Relaxed structures: Mg3CdS4

In Mg3CdS4, one Cd atom in 8 was replaced by Ga, Hg or Tl. All runs used one cell of 64 atoms, in which the atoms and the lattice relaxed.

Mg3CdS4 (P-43m), relaxed in r2SCAN+D3(BJ)-ATM:
{"group": "P-43m", "cell": {"a": 5.691}, "sites": [["Cd", "1a", 0, 0, 0], ["Mg", "3c", 0, 0.5, 0.5], ["S", "4e", 0.2568, 0.2568, 0.7432]]}

Ga substituting for Cd in Mg3CdS4 (P-43m), 1 in 8, spin-polarized, relaxed in r2SCAN:
{"group": "P-43m", "cell": {"a": 11.425}, "sites": [["Cd", "1b", 0.5, 0.5, 0.5], ["Cd", "3c", 0, 0.5, 0.5], ["Cd", "3d", 0, 0, 0.5], ["Ga", "1a", 0, 0, 0], ["Mg", "12i", 0.0001, 0.2497, 0.7503], ["Mg", "12i", 0.2499, 0.2499, 0.4999], ["S", "4e", 0.1256, 0.1256, 0.1256], ["S", "4e", 0.3716, 0.3716, 0.6284], ["S", "12i", 0.1282, 0.3713, 0.3713], ["S", "12i", 0.1283, 0.1283, 0.6285]]}

Ga substituting for Cd in Mg3CdS4 (P-43m), 1 in 8, spin-polarized, relaxed in PBEsol:
{"group": "P-43m", "cell": {"a": 11.383}, "sites": [["Cd", "1b", 0.5, 0.5, 0.5], ["Cd", "3c", 0, 0.5, 0.5], ["Cd", "3d", 0, 0, 0.5], ["Ga", "1a", 0, 0, 0], ["Mg", "12i", 0.0001, 0.2498, 0.7502], ["Mg", "12i", 0.2499, 0.2499, 0.4999], ["S", "4e", 0.1243, 0.1243, 0.1243], ["S", "4e", 0.3721, 0.3721, 0.6279], ["S", "12i", 0.1277, 0.3718, 0.3718], ["S", "12i", 0.1277, 0.1277, 0.628]]}

Ga substituting for Cd in Mg3CdS4 (P-43m), 1 in 8, spin-polarized, relaxed in r2SCAN+D3(BJ)-ATM:
{"group": "P-43m", "cell": {"a": 11.378}, "sites": [["Cd", "1b", 0.5, 0.5, 0.5], ["Cd", "3c", 0, 0.5, 0.5], ["Cd", "3d", 0, 0, 0.5], ["Ga", "1a", 0, 0, 0], ["Mg", "12i", 0, 0.2498, 0.2498], ["Mg", "12i", 0.25, 0.25, 0.4999], ["S", "4e", 0.1264, 0.1264, 0.1264], ["S", "4e", 0.3716, 0.3716, 0.6284], ["S", "12i", 0.1283, 0.3714, 0.3714], ["S", "12i", 0.1284, 0.1284, 0.6285]]}

Hg substituting for Cd in Mg3CdS4 (P-43m), 1 in 8, relaxed in r2SCAN:
{"group": "P-43m", "cell": {"a": 11.43}, "sites": [["Cd", "1b", 0.5, 0.5, 0.5], ["Cd", "3c", 0, 0.5, 0.5], ["Cd", "3d", 0, 0, 0.5], ["Hg", "1a", 0, 0, 0], ["Mg", "12i", 0.0004, 0.2502, 0.7498], ["Mg", "12i", 0.25, 0.25, 0.4999], ["S", "4e", 0.1296, 0.1296, 0.1296], ["S", "4e", 0.3716, 0.3716, 0.6284], ["S", "12i", 0.1283, 0.3717, 0.3717], ["S", "12i", 0.1284, 0.1284, 0.6282]]}

Hg substituting for Cd in Mg3CdS4 (P-43m), 1 in 8, relaxed in PBEsol:
{"group": "P-43m", "cell": {"a": 11.388}, "sites": [["Cd", "1b", 0.5, 0.5, 0.5], ["Cd", "3c", 0, 0.5, 0.5], ["Cd", "3d", 0, 0, 0.5], ["Hg", "1a", 0, 0, 0], ["Mg", "12i", 0.0004, 0.2502, 0.7498], ["Mg", "12i", 0.2501, 0.2501, 0.4999], ["S", "4e", 0.1289, 0.1289, 0.1289], ["S", "4e", 0.3722, 0.3722, 0.6278], ["S", "12i", 0.1278, 0.3722, 0.3722], ["S", "12i", 0.1278, 0.1278, 0.6276]]}

Hg substituting for Cd in Mg3CdS4 (P-43m), 1 in 8, relaxed in r2SCAN+D3(BJ)-ATM:
{"group": "P-43m", "cell": {"a": 11.383}, "sites": [["Cd", "1b", 0.5, 0.5, 0.5], ["Cd", "3c", 0, 0.5, 0.5], ["Cd", "3d", 0, 0, 0.5], ["Hg", "1a", 0, 0, 0], ["Mg", "12i", 0.0004, 0.2502, 0.7498], ["Mg", "12i", 0.2501, 0.2501, 0.4999], ["S", "4e", 0.1296, 0.1296, 0.1296], ["S", "4e", 0.3716, 0.3716, 0.6284], ["S", "12i", 0.1284, 0.3716, 0.3716], ["S", "12i", 0.1285, 0.1285, 0.6282]]}

Tl substituting for Cd in Mg3CdS4 (P-43m), 1 in 8, spin-polarized, relaxed in r2SCAN:
{"group": "P-43m", "cell": {"a": 11.46}, "sites": [["Cd", "1b", 0.5, 0.5, 0.5], ["Cd", "3c", 0, 0.5, 0.5], ["Cd", "3d", 0, 0, 0.5], ["Mg", "12i", 0.0002, 0.2528, 0.7472], ["Mg", "12i", 0.2503, 0.2503, 0.5001], ["S", "4e", 0.1376, 0.1376, 0.1376], ["S", "4e", 0.3717, 0.3717, 0.6283], ["S", "12i", 0.1284, 0.1284, 0.6282], ["S", "12i", 0.1291, 0.3731, 0.3731], ["Tl", "1a", 0, 0, 0]]}

Tl substituting for Cd in Mg3CdS4 (P-43m), 1 in 8, spin-polarized, relaxed in PBEsol:
{"group": "P-43m", "cell": {"a": 11.417}, "sites": [["Cd", "1b", 0.5, 0.5, 0.5], ["Cd", "3c", 0, 0.5, 0.5], ["Cd", "3d", 0, 0, 0.5], ["Mg", "12i", 0.0003, 0.2529, 0.7471], ["Mg", "12i", 0.2503, 0.2503, 0.5001], ["S", "4e", 0.137, 0.137, 0.137], ["S", "4e", 0.3723, 0.3723, 0.6277], ["S", "12i", 0.1279, 0.1279, 0.6276], ["S", "12i", 0.1286, 0.3736, 0.3736], ["Tl", "1a", 0, 0, 0]]}

Tl substituting for Cd in Mg3CdS4 (P-43m), 1 in 8, spin-polarized, relaxed in r2SCAN+D3(BJ)-ATM:
{"group": "P-43m", "cell": {"a": 11.413}, "sites": [["Cd", "1b", 0.5, 0.5, 0.5], ["Cd", "3c", 0, 0.5, 0.5], ["Cd", "3d", 0, 0, 0.5], ["Mg", "12i", 0.0003, 0.2528, 0.7472], ["Mg", "12i", 0.2503, 0.2503, 0.5001], ["S", "4e", 0.1376, 0.1376, 0.1376], ["S", "4e", 0.3717, 0.3717, 0.6283], ["S", "12i", 0.1285, 0.1285, 0.6282], ["S", "12i", 0.1292, 0.373, 0.373], ["Tl", "1a", 0, 0, 0]]}
